Relaxed surfaces of CuSn2As3 (Cc)

Miller indices refer to the conventional cell with roughly a = 7.3 Å, b = 12.7 Å, c = 7.3 Å, beta = 109.9°. A slab's termination, or an adsorbate's site, needn't be the most stable one. Unless it was free, the lattice is the bulk crystal's, which may come from another functional.

A (241) slab (36 As, 12 Cu and 24 Sn atoms), relaxed in r2SCAN+rVV10 with the first 29 atoms held:
72
Lattice="9.2732 0 0 -0.8835 16.0594 0 0 0 26.2428" pbc="T T F"
Sn 7.086 0.089 10.908
As 5.241 8.676 10.971
As 1.346 6.783 11.206
Sn 2.511 14.311 11.225
As 7.156 4.826 11.3
Sn 8.037 12.405 11.699
As 3.582 3.088 11.781
Cu 4.409 10.606 12.065
As 9.06 1.069 12.39
Cu 0.741 8.756 12.359
Sn 6.254 6.882 12.63
As 4.469 15.299 12.722
Sn 2.461 5.193 12.941
As 0.617 13.78 13.004
As 5.995 11.887 13.239
Sn 8.043 3.356 13.258
As 2.532 9.93 13.333
Sn 4.296 1.45 13.732
As 8.23 8.192 13.814
Cu -0.215 15.711 14.098
As 4.436 6.173 14.423
Cu 5.389 13.861 14.392
Sn 1.63 11.986 14.663
As 0.728 4.344 14.755
As 6.149 2.825 15.037
Sn 7.11 10.298 14.974
As 2.254 0.932 15.272
Sn 3.418 8.46 15.291
As 7.18 15.035 15.366
As 7.089 11.173 7.393
As -0.195 12.564 7.566
As 1.714 8.553 7.842
Sn 8.758 1.226 7.911
Sn 3.375 3.344 7.948
Sn 5.138 13.06 8.161
As 4.849 5.423 8.44
As -0.31 7.285 8.417
Cu 4.402 0.996 8.594
Cu -0.324 14.743 8.618
As 0.76 3.516 8.82
Sn 1.43 11.01 8.991
As 6.458 1.897 9.135
As 1.658 15.83 9.239
Sn 7.313 9.218 9.257
Sn 3.362 7.245 9.573
As 7.093 13.99 9.781
Cu -0.19 5.455 9.993
Cu 5.269 3.81 10.197
As 3.588 12.033 10.228
Sn 1.578 1.825 10.645
As -0.182 10.232 10.877
Sn 8.902 6.57 15.83
As 3.553 13.287 15.776
Cu 5.229 4.743 16.225
Cu 1.502 2.813 16.421
As -0.219 11.397 16.537
Sn 7.05 0.893 16.732
As 5.352 9.535 16.782
Sn 2.391 15.329 17.048
As 1.678 7.776 17.168
As 7.255 5.441 17.503
Cu 6.056 7.418 17.541
Cu 1.54 10.115 17.48
Sn 7.843 13.698 17.45
As 3.439 3.682 17.635
Sn 3.804 11.606 17.833
As 0.071 1.55 17.964
Sn 3.799 6.204 18.184
Sn 0.724 4.139 18.593
As 4.575 15.759 18.586
As 0.237 15.461 18.713
As 5.561 13.518 18.974

A (15-2) slab (36 As, 12 Cu and 24 Sn atoms), relaxed in r2SCAN+rVV10 with the first 27 atoms held:
72
Lattice="10.9887 0 0 2.3533 13.5309 0 0 0 26.3628" pbc="T T F"
As 1.165 5.629 10.915
Sn 11.103 3.206 11.078
As 7.965 6.728 11.213
Cu 7.248 4.457 11.399
As 4.045 8.039 11.561
As 11.188 9.596 11.676
Cu 3.362 5.763 11.795
As 7.128 11.063 12.09
Sn 10.39 7.13 12.203
Sn 6.488 8.564 12.44
As 3.414 12.339 12.736
Sn 2.582 9.873 12.807
As 10.578 13.502 12.952
Sn 9.528 11.08 13.114
As 4.036 1.071 13.249
Cu 5.673 12.331 13.435
As 11.105 2.382 13.597
As 7.259 3.939 13.712
Cu 10.422 0.106 13.831
As 3.199 5.406 14.126
Sn 6.461 1.473 14.24
Sn 2.559 2.906 14.476
Sn 9.642 4.215 14.843
As 10.474 6.682 14.773
As 6.649 7.845 14.988
Sn 5.599 5.423 15.15
As 2.46 8.944 15.285
As 2.497 4.972 6.87
As 9.572 6.267 7.146
As 5.67 7.497 7.629
Cu 1.953 3.154 8.098
As 1.651 8.975 8.073
Cu 9.124 4.427 8.402
Sn 11.888 6.487 8.375
Sn 4.479 5.329 8.473
As 5.098 11.415 8.697
Sn 8.089 7.708 8.754
As 11.946 12.479 8.908
Sn 4.069 9.057 9.083
As 8.898 10.198 9.108
As 5.641 0.266 9.229
Cu 11.18 10.271 9.43
As 1.759 1.626 9.767
Cu 7.198 11.592 9.802
Sn 3.274 12.636 10.098
As 8.672 3.059 10.157
Sn 8.022 0.482 10.31
Sn 4.219 1.844 10.721
As 5.001 4.37 10.798
Cu 1.742 6.668 15.582
As 9.539 10.256 15.676
As 5.852 11.803 15.719
Cu 8.857 7.914 16.053
Sn 4.857 9.41 16.213
As 12.732 13.325 16.19
Sn 12.042 10.814 16.489
As 6.474 0.909 16.771
Cu 8.761 1.269 16.972
As 2.699 2.169 17.018
Cu 4.989 2.647 17.309
As 9.667 3.4 17.347
Sn 8.077 11.887 17.328
Sn 4.178 13.193 17.272
As 5.683 4.88 17.726
Sn 8.23 5.54 17.84
As 2.1 5.736 17.758
Sn 11.485 7.636 18.26
As 8.908 7.906 18.506
Sn 1.04 3.469 18.736
As 4.179 9.215 18.771
As 1.792 9.821 18.9
Sn 4.118 6.511 19.372

A (15-2) slab (36 As, 12 Cu and 24 Sn atoms), relaxed in r2SCAN+rVV10 with the first 27 atoms held:
72
Lattice="10.9887 0 0 2.3533 13.5309 0 0 0 26.3628" pbc="T T F"
As 1.165 5.629 10.915
Sn 11.103 3.206 11.078
As 7.965 6.728 11.213
Cu 7.248 4.457 11.399
As 4.045 8.039 11.561
As 11.188 9.596 11.676
Cu 3.362 5.763 11.795
As 7.128 11.063 12.09
Sn 10.39 7.13 12.203
Sn 6.488 8.564 12.44
As 3.414 12.339 12.736
Sn 2.582 9.873 12.807
As 10.578 13.502 12.952
Sn 9.528 11.08 13.114
As 4.036 1.071 13.249
Cu 5.673 12.331 13.435
As 11.105 2.382 13.597
As 7.259 3.939 13.712
Cu 10.422 0.106 13.831
As 3.199 5.406 14.126
Sn 6.461 1.473 14.24
Sn 2.559 2.906 14.476
Sn 9.642 4.215 14.843
As 10.474 6.682 14.773
As 6.649 7.845 14.988
Sn 5.599 5.423 15.15
As 2.46 8.944 15.285
As 2.495 4.981 6.876
As 9.569 6.26 7.149
As 5.668 7.498 7.628
Cu 1.942 3.164 8.104
As 1.65 8.986 8.058
Cu 9.1 4.442 8.428
Sn 11.882 6.497 8.378
Sn 4.474 5.337 8.481
Sn 8.087 7.709 8.75
As 5.088 11.42 8.709
As 11.931 12.477 8.888
Sn 4.064 9.057 9.083
As 8.886 10.202 9.095
As 5.631 0.272 9.216
Cu 11.167 10.264 9.421
As 1.753 1.624 9.763
Cu 7.194 11.597 9.799
Sn 3.252 12.635 10.1
As 8.67 3.043 10.163
Sn 8.005 0.468 10.315
Sn 4.213 1.838 10.723
As 4.998 4.363 10.803
Cu 1.743 6.673 15.559
As 9.542 10.262 15.677
As 5.828 11.823 15.729
Cu 8.859 7.923 16.047
Sn 4.861 9.423 16.208
As 12.801 13.313 16.178
Sn 12.049 10.827 16.487
As 6.49 0.901 16.771
Cu 8.787 1.23 16.943
As 2.708 2.134 17.001
Cu 4.991 2.632 17.302
As 9.667 3.376 17.34
Sn 8.056 11.88 17.314
Sn 4.191 13.149 17.438
As 5.694 4.86 17.721
As 2.088 5.735 17.734
Sn 8.242 5.527 17.841
Sn 11.485 7.647 18.269
As 8.905 7.902 18.498
Sn 1.061 3.453 18.704
As 4.187 9.207 18.771
As 1.806 9.823 18.904
Sn 4.113 6.503 19.333

A (221) slab (30 As, 10 Cu and 20 Sn atoms), relaxed in r2SCAN+rVV10 with the first 22 atoms held:
60
Lattice="7.1817 0 0 1.1701 17.0925 0 0 0 26.4537" pbc="T T F"
Cu 0.865 0.305 11.269
As 4.564 3.518 11.26
Sn 2.026 4.184 11.635
As 5.745 7.472 11.675
As 6.926 11.647 11.823
Sn 3.219 8.233 11.914
As 8.129 15.458 12.073
Sn 4.38 12.18 12.339
As 0.643 2.209 12.633
Sn 5.711 16.096 12.816
As 1.873 6.331 13.181
Cu 5.706 3.02 13.297
Cu 6.837 6.956 13.736
As 3.354 10.17 13.726
Sn 0.816 10.836 14.102
As 4.535 14.124 14.142
As 4.546 1.207 14.29
Sn 2.009 14.885 14.381
As 5.749 5.017 14.539
Sn 2 1.739 14.805
As 6.615 8.86 15.099
Sn 3.331 5.655 15.283
As 3.558 3.003 7.29
Sn 0.785 2.968 7.451
As 3.964 5.405 7.686
As 5.696 10.883 8.232
As 6.652 13.189 8.435
Cu 2.345 6.61 8.892
Sn 1.499 15.469 8.982
As 7.016 1.024 9.198
Sn 4.465 14.501 9.21
Cu 3.635 10.681 9.29
Sn 4.46 1.662 9.405
As 0.839 4.899 9.366
As 2.193 8.836 9.574
Sn 5.469 5.519 9.84
Sn 6.819 9.542 10.21
As 2.881 12.678 10.261
Cu 7.762 13.555 10.617
As 4.302 16.772 10.664
As 7.655 13.006 15.516
Cu 4.519 9.805 15.808
As 2.286 16.765 16.205
Cu 5.5 13.847 16.3
As 2.016 3.752 16.532
Sn 5.698 0.434 16.649
As 3.404 7.855 16.707
Sn 6.614 4.443 16.969
As 4.244 11.921 17.034
Sn 0.856 8.267 17.229
Cu 3.444 15.066 17.514
Cu 3.815 3.048 17.735
Sn 1.709 12.342 17.737
As 6.182 15.356 17.978
As 5.868 2.379 18.408
Sn 5.276 10.08 18.537
As 6.916 6.402 18.692
As 1.343 14.699 18.828
As 0.71 10.244 18.986
Sn 4.364 7.305 19.211

A (221) slab (30 As, 10 Cu and 20 Sn atoms), relaxed in r2SCAN+rVV10 with the first 22 atoms held:
60
Lattice="7.1817 0 0 1.1701 17.0925 0 0 0 26.4537" pbc="T T F"
Cu 0.865 0.305 11.269
As 4.564 3.518 11.26
Sn 2.026 4.184 11.635
As 5.745 7.472 11.675
As 6.926 11.647 11.823
Sn 3.219 8.233 11.914
As 8.129 15.458 12.073
Sn 4.38 12.18 12.339
As 0.643 2.209 12.633
Sn 5.711 16.096 12.816
As 1.873 6.331 13.181
Cu 5.706 3.02 13.297
Cu 6.837 6.956 13.736
As 3.354 10.17 13.726
Sn 0.816 10.836 14.102
As 4.535 14.124 14.142
As 4.546 1.207 14.29
Sn 2.009 14.885 14.381
As 5.749 5.017 14.539
Sn 2 1.739 14.805
As 6.615 8.86 15.099
Sn 3.331 5.655 15.283
As 3.551 2.986 7.294
Sn 0.78 2.952 7.458
As 3.959 5.389 7.679
As 5.689 10.886 8.23
As 6.62 13.218 8.448
Cu 2.341 6.6 8.888
Sn 1.438 15.437 8.922
As 7.015 1 9.198
Sn 4.402 14.521 9.181
Cu 3.633 10.677 9.29
Sn 4.461 1.652 9.413
As 0.832 4.892 9.365
As 2.193 8.829 9.571
Sn 5.462 5.52 9.838
Sn 6.815 9.545 10.205
As 2.874 12.674 10.269
Cu 7.763 13.554 10.622
As 4.295 16.767 10.668
As 7.649 13.006 15.513
Cu 4.52 9.804 15.808
As 2.285 16.768 16.203
Cu 5.492 13.843 16.305
As 2.016 3.752 16.529
Sn 5.698 0.428 16.646
As 3.404 7.853 16.708
Sn 6.613 4.441 16.969
As 4.239 11.916 17.035
Sn 0.855 8.268 17.231
Cu 3.422 15.075 17.532
Cu 3.815 3.048 17.732
Sn 1.704 12.345 17.735
As 6.176 15.356 17.981
As 5.868 2.376 18.405
Sn 5.269 10.078 18.541
As 6.916 6.399 18.692
As 1.33 14.693 18.842
As 0.704 10.246 18.984
Sn 4.364 7.299 19.211

A (021) slab (36 As, 12 Cu and 24 Sn atoms), relaxed in r2SCAN+rVV10 with the first 28 atoms held:
72
Lattice="9.2732 0 0 -1.8146 14.2497 0 0 0 28.0275" pbc="T T F"
Sn 6.231 0.803 11.426
Sn 5.323 7.928 11.426
As -0.203 4.631 11.723
As -1.11 11.756 11.723
Cu 0.717 2.497 12.273
Cu -0.19 9.622 12.273
As 3.505 6.323 12.494
As 2.597 13.448 12.494
As 8.207 1.204 13.146
Cu 4.386 4.184 13.088
As 7.299 8.328 13.146
Cu 3.478 11.309 13.088
As 2.508 2.906 13.743
As 1.601 10.03 13.743
Sn 8.013 5.87 13.814
Sn 7.106 12.995 13.814
Sn 3.394 0.581 14.511
Sn 2.487 7.706 14.511
As 5.971 4.566 14.783
As 5.064 11.691 14.783
Sn 7.086 2.271 15.3
Sn 6.179 9.396 15.3
As 0.593 6.255 15.669
As -0.314 13.38 15.669
Sn 1.606 3.835 16.008
Sn 0.699 10.959 16.008
As 5.353 0.538 16.305
As 4.446 7.663 16.305
As 5.054 1.816 7.44
As 7.225 2.723 7.819
As -0.961 10.944 7.929
Cu 2.924 13.808 8.213
As 2.395 5.221 8.358
As 1.302 12.051 8.545
Cu 4.353 6.361 8.671
Cu 8.747 1.283 8.917
Sn 2.764 9.73 8.916
Cu 8.063 8.896 9.071
As 5.172 13.958 9.093
Sn 3.449 2.965 9.227
As 6.448 7.132 9.177
Sn 7.096 4.555 9.843
Sn 6.426 11.626 9.772
As 1.407 1.542 10.178
As 0.766 8.703 10.345
Sn 1.597 6.251 10.619
Sn 0.64 13.432 10.696
As 4.383 10.356 11.03
As 5.215 3.248 11.169
As -0.164 2.102 16.929
Cu 5.638 5.641 16.937
Cu 4.479 12.622 16.935
As -1.103 9.321 17.05
As 3.68 4.363 17.479
Cu 0.651 0.015 17.7
Cu -0.094 7.25 17.702
As 2.557 11.454 17.824
Sn 4.373 1.987 18.278
As 6.448 12.706 18.312
Sn 3.313 8.931 18.424
As 7.505 5.718 18.455
Sn 8.269 3.256 19.12
As 2.221 0.866 19.262
Sn 7.463 10.437 19.398
As 1.348 7.53 19.533
Sn 2.548 5.174 19.684
Sn 5.409 6.358 19.827
Sn 4.493 13.555 19.761
As 6.203 1.959 20.176
As 5.266 8.978 20.162
Sn 1.618 12.612 20.216
As 1.303 2.829 20.596

A (112) slab (48 As, 16 Cu and 32 Sn atoms), relaxed in r2SCAN+rVV10 with the first 34 atoms held:
96
Lattice="14.3633 0 0 -1.2115 16.038 0 0 0 24.8208" pbc="T T F"
Cu 5.705 13.204 10.733
Cu 12.886 13.204 10.733
As 4.545 11.138 10.776
As 11.727 11.138 10.776
Sn 0.949 4.226 11.081
Sn 8.131 4.226 11.081
As 6.955 1.865 11.348
As 14.137 1.865 11.348
Sn 1.999 11.372 11.48
Sn 9.18 11.372 11.48
As 0.973 8.949 11.783
As 8.154 8.949 11.783
Sn 4.429 2.429 11.911
Sn 11.611 2.429 11.911
As 3.083 0.157 12.157
As 10.265 0.157 12.157
As 4.233 7.154 12.397
As 11.415 7.154 12.397
Sn 5.616 9.367 12.423
Sn 12.798 9.367 12.423
As 5.748 14.403 12.756
As 12.929 14.403 12.756
Cu 0.865 0.456 12.938
Cu 8.047 0.456 12.938
As 0.955 5.5 13.405
As 8.136 5.5 13.405
Cu 2.115 7.567 13.361
Cu 9.296 7.567 13.361
Sn 3.329 14.626 13.71
Sn 10.511 14.626 13.71
As 2.154 12.266 13.976
As 9.335 12.266 13.976
Sn 5.59 5.735 14.108
Sn 12.772 5.735 14.108
As -0.306 9.287 7.479
As 6.814 9.311 7.47
As 5.618 2.613 7.626
Sn 7.81 4.055 7.554
As 9.268 0.518 7.854
As 2.192 0.542 7.963
As 10.411 7.309 8.308
As 3.203 7.276 8.354
Cu 0.449 11.185 8.46
Cu 7.585 11.203 8.451
Cu 3.524 2.347 8.58
Cu 9.79 2.555 8.764
Sn 11.865 9.309 8.835
Sn 6.872 0.707 8.916
Sn 4.633 9.292 8.861
As 11.678 14.342 8.881
As 4.592 14.383 8.962
Sn 14.319 0.362 9.206
Sn 8.085 7.949 9.315
Sn 0.839 7.842 9.356
As 13.834 5.634 9.459
As 6.677 5.706 9.465
Sn 2.225 15.083 9.742
Sn 9.317 15.149 9.7
As 0.709 12.928 9.88
As 7.882 12.936 9.876
As 3.432 4.089 10.145
Cu 11.659 6.368 10.14
As 10.603 4.17 10.179
Cu 4.442 6.279 10.171
As 4.468 3.333 14.441
As 11.538 3.395 14.412
Sn -0.403 12.705 14.495
Sn 6.819 12.787 14.577
As 5.626 10.424 14.842
As 12.628 10.455 14.862
As 0.647 1.551 15.033
Cu 3.356 10.611 15.028
As 7.706 1.364 15.087
Sn 8.96 3.728 15.154
Sn 1.925 3.841 15.163
As 9.319 9.075 15.346
Cu 12.776 1.756 15.445
As 1.916 8.878 15.388
Cu 5.395 1.441 15.458
Cu 10.498 11.166 15.719
As 10.507 15.837 16.098
Sn 10.349 6.889 16.203
As 3.329 15.459 16.234
Sn 0.771 15.789 16.241
Sn 3.122 6.851 16.37
As 6.207 6.408 16.613
As 13.305 6.356 16.62
Sn 7.946 15.793 16.562
Sn 7.034 9.024 16.692
Sn -0.345 9.015 16.759
Sn 11.362 13.518 17.011
As -0.343 13.504 17.056
As 8.451 5.34 17.21
As 7.351 13.311 17.203
As 1.208 5.261 17.279
As 9.4 12.038 17.751

A (112) slab (48 As, 16 Cu and 32 Sn atoms), relaxed in r2SCAN+rVV10 with the first 34 atoms held:
96
Lattice="14.3633 0 0 -1.2115 16.038 0 0 0 24.8208" pbc="T T F"
Cu 5.705 13.204 10.733
Cu 12.886 13.204 10.733
As 4.545 11.138 10.776
As 11.727 11.138 10.776
Sn 0.949 4.226 11.081
Sn 8.131 4.226 11.081
As 6.955 1.865 11.348
As 14.137 1.865 11.348
Sn 1.999 11.372 11.48
Sn 9.18 11.372 11.48
As 0.973 8.949 11.783
As 8.154 8.949 11.783
Sn 4.429 2.429 11.911
Sn 11.611 2.429 11.911
As 3.083 0.157 12.157
As 10.265 0.157 12.157
As 4.233 7.154 12.397
As 11.415 7.154 12.397
Sn 5.616 9.367 12.423
Sn 12.798 9.367 12.423
As 5.748 14.403 12.756
As 12.929 14.403 12.756
Cu 0.865 0.456 12.938
Cu 8.047 0.456 12.938
As 0.955 5.5 13.405
As 8.136 5.5 13.405
Cu 2.115 7.567 13.361
Cu 9.296 7.567 13.361
Sn 3.329 14.626 13.71
Sn 10.511 14.626 13.71
As 2.154 12.266 13.976
As 9.335 12.266 13.976
Sn 5.59 5.735 14.108
Sn 12.772 5.735 14.108
As -0.296 9.286 7.485
As 6.822 9.311 7.476
As 5.627 2.606 7.627
Sn 7.821 4.054 7.559
As 9.282 0.52 7.857
As 2.197 0.545 7.96
As 10.422 7.302 8.316
As 3.207 7.271 8.357
Cu 0.457 11.183 8.467
Cu 7.586 11.207 8.455
Cu 3.53 2.348 8.582
Cu 9.8 2.558 8.765
Sn 11.873 9.305 8.837
Sn 6.882 0.704 8.908
Sn 4.639 9.285 8.864
As 11.683 14.342 8.884
As 4.595 14.384 8.968
Sn 14.318 0.37 9.199
Sn 8.095 7.946 9.317
As 13.845 5.615 9.435
Sn 0.841 7.831 9.359
As 6.683 5.706 9.46
Sn 2.224 15.085 9.741
Sn 9.323 15.148 9.7
As 0.71 12.93 9.883
As 7.883 12.94 9.88
As 3.43 4.088 10.147
Cu 11.679 6.365 10.146
As 10.608 4.173 10.184
Cu 4.45 6.278 10.173
As 4.465 3.336 14.447
As 11.538 3.396 14.42
Sn -0.401 12.709 14.49
Sn 6.822 12.79 14.576
As 5.645 10.422 14.84
As 12.631 10.465 14.854
As 0.641 1.552 15.03
Cu 3.372 10.614 15.024
As 7.707 1.346 15.089
Sn 8.948 3.715 15.146
Sn 1.914 3.843 15.168
As 1.928 8.885 15.388
As 9.342 9.063 15.354
Cu 5.398 1.444 15.456
Cu 12.771 1.752 15.454
Cu 10.505 11.169 15.725
As 10.499 15.835 16.097
As 3.329 15.462 16.233
Sn 0.772 15.798 16.243
Sn 10.31 6.868 16.25
Sn 3.072 6.837 16.409
As 6.192 6.429 16.615
As 13.271 6.412 16.62
Sn 7.943 15.81 16.621
Sn 7.057 9.058 16.724
Sn -0.33 9.071 16.767
Sn 11.365 13.522 17.01
As -0.34 13.511 17.052
As 8.389 5.309 17.219
As 7.354 13.307 17.207
As 1.126 5.25 17.289
As 9.403 12.041 17.756

A (023) slab (60 As, 20 Cu and 40 Sn atoms), relaxed in r2SCAN+rVV10 with the first 46 atoms held:
120
Lattice="14.3648 0 0 1.1714 19.8509 0 0 0 24.9188" pbc="T T F"
Sn 4.615 18.858 10.689
Sn 11.798 18.858 10.689
As 5.815 16.494 10.764
As 12.998 16.494 10.764
As 7.325 5.743 11.051
As 14.507 5.743 11.051
Sn 5.825 7.926 11.054
Sn 13.007 7.926 11.054
As 2.524 14.684 11.408
As 9.706 14.684 11.408
Sn 1.162 16.958 11.387
Sn 8.344 16.958 11.387
As 3.434 3.942 11.718
As 10.616 3.942 11.718
Cu 2.376 6.059 11.836
Cu 9.558 6.059 11.836
As 5.788 12.848 11.86
As 12.971 12.848 11.86
Cu 4.757 14.946 12.213
Cu 11.94 14.946 12.213
As 6.998 1.596 12.342
As 14.181 1.596 12.342
Sn 5.963 3.986 12.494
Sn 13.145 3.986 12.494
Sn 1.024 13.012 12.812
Sn 8.206 13.012 12.812
As 2.224 10.648 12.887
As 9.406 10.648 12.887
Sn 2.234 2.081 13.178
Sn 9.416 2.081 13.178
As 4.905 19.748 13.174
As 12.088 19.748 13.174
As 6.115 8.839 13.532
As 13.298 8.839 13.532
Sn 4.753 11.112 13.511
Sn 11.935 11.112 13.511
As 8.197 17.947 13.842
As 15.379 17.947 13.842
Cu 5.967 0.214 13.96
Cu 13.15 0.214 13.96
As 2.197 7.002 13.984
As 9.379 7.002 13.984
Cu 1.166 9.1 14.337
Cu 8.348 9.1 14.337
As 4.578 15.601 14.465
As 11.761 15.601 14.465
As 3.46 15.26 7.194
As 10.614 15.335 7.234
As 1.223 6.747 7.429
As 11.972 4.481 7.52
Sn 13.312 8.094 7.514
As 4.644 4.484 7.678
As 7.072 13.119 8.022
As 14.287 13.16 7.993
As 8.418 2.338 8.299
Cu 3.275 6.244 8.325
Cu 2.76 17.036 8.423
Cu 11.388 6.471 8.503
Sn 5.673 15.171 8.502
Sn 12.853 15.187 8.489
Cu 9.944 17.136 8.454
As 1.034 2.35 8.583
Sn 14.354 4.734 8.581
As 3.684 11.444 8.729
As 10.839 11.47 8.796
Sn 6.889 4.242 8.912
Sn 9.471 13.676 8.94
Sn 2.325 13.656 8.956
As 12.032 0.524 9.09
As 4.906 0.558 9.179
Sn 3.509 2.756 9.316
Sn 10.834 2.852 9.281
As 6.908 9.699 9.433
As 14.105 9.81 9.541
Cu 13.011 11.972 9.64
Cu 5.858 11.85 9.678
As 2.145 18.758 9.771
As 9.309 18.837 9.83
Cu 7.088 1.21 9.952
Cu 14.162 0.996 10.052
As 3.338 7.481 10.298
As 10.525 7.578 10.308
Sn 2.31 9.923 10.292
Sn 9.362 9.961 10.299
Sn 3.511 17.977 14.557
Sn 10.667 17.982 14.66
Sn 4.656 7.129 14.878
As 13.143 4.821 15.006
As 6.008 4.897 14.967
Sn 11.881 7.165 14.973
As 0.93 13.881 15.298
Sn 7.063 16.061 15.337
As 8.196 13.641 15.396
Cu 10.495 13.941 15.471
Cu 3.229 14.041 15.486
As 9.667 2.959 15.636
As 2.313 3.142 15.6
Sn 14.098 16.27 15.629
Cu 12.005 2.939 15.752
Cu 4.598 3.224 15.776
As 6.141 1.532 15.996
Sn 8.477 5.426 16.025
Sn 1.151 5.574 16.029
As 4.245 12.002 15.962
As 11.654 11.975 15.983
As 12.798 0.814 16.26
As 14.668 9.865 16.438
Sn 0.918 1.105 16.482
As 7.309 9.265 16.547
Sn 2.968 9.701 16.562
Sn 6.141 19.288 16.721
Sn 10.592 9.656 16.851
Sn 6.736 11.846 16.959
As 3.572 18.808 17.076
As 5.168 8.231 17.237
Sn 14.023 12.414 17.204
As 10.031 18.402 17.224
Sn 8.391 1.268 17.334
As 12.913 8.31 17.277
As 7.802 17.424 17.584

A (023) slab (60 As, 20 Cu and 40 Sn atoms), relaxed in r2SCAN+rVV10 with the first 46 atoms held:
120
Lattice="14.3648 0 0 1.1714 19.8509 0 0 0 24.9188" pbc="T T F"
Sn 4.615 18.858 10.689
Sn 11.798 18.858 10.689
As 5.815 16.494 10.764
As 12.998 16.494 10.764
As 7.325 5.743 11.051
As 14.507 5.743 11.051
Sn 5.825 7.926 11.054
Sn 13.007 7.926 11.054
As 2.524 14.684 11.408
As 9.706 14.684 11.408
Sn 1.162 16.958 11.387
Sn 8.344 16.958 11.387
As 3.434 3.942 11.718
As 10.616 3.942 11.718
Cu 2.376 6.059 11.836
Cu 9.558 6.059 11.836
As 5.788 12.848 11.86
As 12.971 12.848 11.86
Cu 4.757 14.946 12.213
Cu 11.94 14.946 12.213
As 6.998 1.596 12.342
As 14.181 1.596 12.342
Sn 5.963 3.986 12.494
Sn 13.145 3.986 12.494
Sn 1.024 13.012 12.812
Sn 8.206 13.012 12.812
As 2.224 10.648 12.887
As 9.406 10.648 12.887
Sn 2.234 2.081 13.178
Sn 9.416 2.081 13.178
As 4.905 19.748 13.174
As 12.088 19.748 13.174
As 6.115 8.839 13.532
As 13.298 8.839 13.532
Sn 4.753 11.112 13.511
Sn 11.935 11.112 13.511
As 8.197 17.947 13.842
As 15.379 17.947 13.842
Cu 5.967 0.214 13.96
Cu 13.15 0.214 13.96
As 2.197 7.002 13.984
As 9.379 7.002 13.984
Cu 1.166 9.1 14.337
Cu 8.348 9.1 14.337
As 4.578 15.601 14.465
As 11.761 15.601 14.465
As 3.47 15.259 7.189
As 10.625 15.331 7.228
As 1.232 6.735 7.41
As 11.977 4.486 7.518
Sn 13.325 8.083 7.509
As 4.656 4.491 7.676
As 7.081 13.121 8.038
As 14.296 13.16 7.989
As 8.424 2.334 8.297
Cu 3.284 6.25 8.317
Cu 2.772 17.031 8.424
Cu 9.952 17.129 8.448
Cu 11.391 6.476 8.5
Sn 5.686 15.187 8.491
Sn 12.864 15.189 8.488
As 1.049 2.355 8.57
Sn 14.359 4.733 8.581
As 3.699 11.448 8.761
As 10.853 11.469 8.807
Sn 6.9 4.244 8.908
Sn 9.485 13.676 8.939
Sn 2.333 13.661 8.954
As 12.045 0.538 9.118
As 4.912 0.566 9.19
Sn 3.516 2.765 9.311
Sn 10.833 2.86 9.28
As 6.921 9.678 9.415
As 14.109 9.804 9.534
Cu 13.029 11.974 9.642
Cu 5.881 11.834 9.686
As 2.149 18.754 9.768
As 9.314 18.829 9.822
Cu 14.184 1.004 10.048
Cu 7.097 1.205 9.956
As 3.341 7.477 10.294
As 10.526 7.577 10.308
Sn 2.305 9.914 10.296
Sn 9.364 9.96 10.301
Sn 3.511 17.979 14.559
Sn 10.665 17.987 14.679
Sn 4.659 7.129 14.884
As 13.143 4.814 15.003
As 6.003 4.89 14.971
Sn 11.878 7.156 14.963
As 0.917 13.869 15.299
Sn 7.061 16.065 15.334
As 8.186 13.645 15.389
Cu 10.483 13.948 15.463
Cu 3.219 14.04 15.476
As 9.654 2.942 15.639
As 2.307 3.145 15.601
Sn 14.101 16.266 15.63
Cu 11.992 2.935 15.738
Cu 4.593 3.215 15.777
As 6.136 1.525 16
Sn 8.479 5.418 16.021
Sn 1.147 5.579 16.031
As 4.228 11.997 15.959
As 11.627 11.975 15.979
As 12.772 0.805 16.263
Sn 0.893 1.111 16.467
As 14.649 9.826 16.456
As 7.316 9.305 16.551
Sn 2.963 9.684 16.552
Sn 6.129 19.292 16.733
Sn 10.529 9.646 16.797
Sn 6.716 11.879 16.975
As 3.555 18.818 17.072
As 5.181 8.238 17.237
Sn 14.006 12.383 17.195
As 10.015 18.414 17.236
As 12.86 8.297 17.268
Sn 8.373 1.285 17.38
As 7.79 17.42 17.583

A (151) slab (30 As, 10 Cu and 20 Sn atoms), relaxed in r2SCAN+rVV10 with the first 24 atoms held:
60
Lattice="11.7534 0 0 2.916 12.0791 0 0 0 24.8306" pbc="T T F"
As 7.211 5.004 10.42
Sn 11.674 9.634 10.58
Cu 5.857 9.782 10.648
As 10.256 1.982 11.058
As 4.529 2.379 11.084
Sn 8.848 6.89 11.293
Sn 2.971 6.823 11.405
As 4.361 11.411 11.448
As 10.388 11.621 11.786
Sn 11.683 3.932 12.03
Cu 5.866 4.061 12.128
As 7.202 8.717 12.283
As 13.079 8.555 12.553
Sn 2.872 1.106 12.712
Cu 8.809 1.254 12.78
As 4.37 5.533 13.191
As 10.397 5.93 13.217
Sn 2.962 10.441 13.425
Sn 8.839 10.373 13.538
As 7.313 2.883 13.581
As 1.587 3.093 13.919
Sn 5.797 7.482 14.163
Cu 11.734 7.612 14.261
As 10.154 0.189 14.415
Sn 5.222 11.983 7.094
As 10.98 3.7 7.515
As 5.049 3.813 7.463
As 6.814 2.104 7.863
Sn 6.249 6.264 8.24
Sn 3.42 10.039 8.436
As 0.824 1.928 8.464
Cu 11.208 5.648 8.814
Cu 8.292 9.025 8.804
As 12.865 11.097 8.773
As 6.975 10.92 8.867
Sn 3.001 3.327 9.17
Sn 8.912 3.293 9.17
As 10.208 7.784 9.258
As 4.573 7.971 9.674
Sn 5.858 0.509 9.803
Cu 11.625 0.345 10.007
As 1.365 5.219 10.136
As 4.408 0.057 14.656
Sn 8.643 4.667 14.894
Cu 2.921 4.782 14.95
As 10.436 9.345 15.322
As 4.417 9.475 15.386
Sn 11.774 1.879 15.7
Sn 6.001 1.969 15.675
As 1.709 6.667 15.733
Cu 5.498 11.455 15.901
Cu 8.861 7.887 16.133
As 7.11 6.397 16.172
Sn 12.134 11.029 16.547
As 3.72 3.191 16.554
Sn 11.023 6.389 16.577
As 9.728 3.176 16.937
As 2.249 1.353 17.112
Sn 2.54 8.721 17.23
As 8.078 1.362 17.394
